Relaxed crystal structures

SrMg2F6 (P-31m), relaxed in r2SCAN:
{"group": "P-31m", "cell": {"a": 5.227, "c": 5.181}, "sites": [["Sr", "1a", 0, 0, 0], ["Mg", "2d", "1/3", "2/3", 0.5], ["F", "6k", 0.3681, 0, 0.2904]]}

MgAuF5 (P-1), relaxed in r2SCAN:
{"group": "P-1", "cell": {"a": 3.807, "b": 4.985, "c": 5.4, "alpha": 91.22, "beta": 97.67, "gamma": 109.53}, "sites": [["Mg", "1a", 0, 0, 0], ["Au", "1g", 0, 0.5, 0.5], ["F", "1d", 0.5, 0, 0], ["F", "2i", 0.14, 0.3629, 0.8157], ["F", "2i", 0.1842, 0.2353, 0.3363]]}

Mg(BF4)F (C2/c), relaxed in r2SCAN:
{"group": "C2/c", "cell": {"a": 7.327, "b": 7.101, "c": 7.19, "beta": 119.55}, "sites": [["Mg", "4a", 0, 0, 0], ["B", "4e", 0, 0.3886, 0.25], ["F", "4e", 0, 0.9233, 0.25], ["F", "8f", -0.0049, 0.2749, 0.0875], ["F", "8f", 0.1786, 0.5019, 0.3365]]}
